Relaxed structures from a DFT study of interstitial P in YAl3N4 (Cm)

They can include metastable forms and reference structures, such as a clean host or a free molecule. Learned potentials proposed many of the starting structures, and made any amorphous part.

A periodic cell (Al27N36PY9, net moment 1 μB), relaxed in DD-RSH-CAM:
73
Lattice="0 -9.8123 0 9.1326 0 5.0285 -8.6343 -4.9061 5.0669" pbc="T T T"
N -0.081 -8.287 1.294
N 0.076 -4.881 1.368
N 0.099 -1.638 1.403
N 2.765 -3.165 1.522
P 3.285 -6.135 1.83
Al 1.628 -8.337 2.007
Al 1.807 -1.579 2.136
Al 1.63 -4.574 2.284
Al -1.39 -11.435 2.509
Al -1.433 -8.211 2.508
Al -1.375 -4.896 2.516
N -1.339 -9.813 3.54
N 4.913 -8.22 3.507
N -1.251 -6.548 3.454
N 4.936 -4.827 3.546
N -1.307 -3.255 3.512
N 4.729 -1.623 3.465
N -4.64 -3.313 3.845
N -4.737 -9.868 3.904
N 1.217 -8.158 3.883
N -4.649 -6.559 3.938
N 1.226 -11.406 4.006
N 7.185 -6.531 3.972
Al -5.645 -11.555 4.13
N 1.136 -4.798 4.068
Al -5.546 -8.183 4.427
Al -5.53 -4.913 4.425
Al 0.317 -9.774 4.498
Al 0.345 -6.515 4.466
Al 6.338 -1.632 4.486
Al 6.426 -8.268 4.617
Al 6.439 -4.803 4.62
Al 0.293 -3.21 4.565
Y 3.215 -8.16 4.882
Y 3.208 -4.954 4.886
Y -2.734 -6.554 5.049
Y 3.188 -1.646 5.04
Y -2.806 -13.03 5.112
Y -8.537 -11.47 5.105
Y -8.573 -8.151 5.081
Y -2.861 -9.883 5.167
N -6.32 -11.908 5.86
N 3.363 -9.756 6.286
N 3.344 -6.554 6.286
N 3.375 -3.353 6.284
N -2.184 -11.462 6.392
N -2.563 -8.181 6.401
N -2.571 -4.905 6.374
N 0.176 -9.718 6.498
N 0.088 -6.539 6.5
N 6.055 -4.916 6.541
N 0.151 -3.328 6.529
N 6 -1.636 6.49
N 5.994 -8.189 6.552
N -5.85 -4.92 6.567
Al -0.539 -11.433 7.139
Al 5.028 -9.808 7.098
Al -0.849 -8.161 7.141
Al 5.026 -6.551 7.096
Al -0.867 -4.909 7.125
Al 5.067 -3.315 7.065
Al 1.892 -9.745 7.4
Al 1.885 -6.55 7.43
Al 1.88 -3.367 7.381
Al -3.983 -8.157 7.568
Al -3.988 -4.907 7.55
Al -3.159 -11.435 7.912
N 1.839 -11.463 8.225
N 2.014 -4.936 8.442
N 1.998 -8.161 8.454
N -1.34 -8.121 9.045
N -1.385 -4.947 9.014
Y 0.517 -4.994 10.046
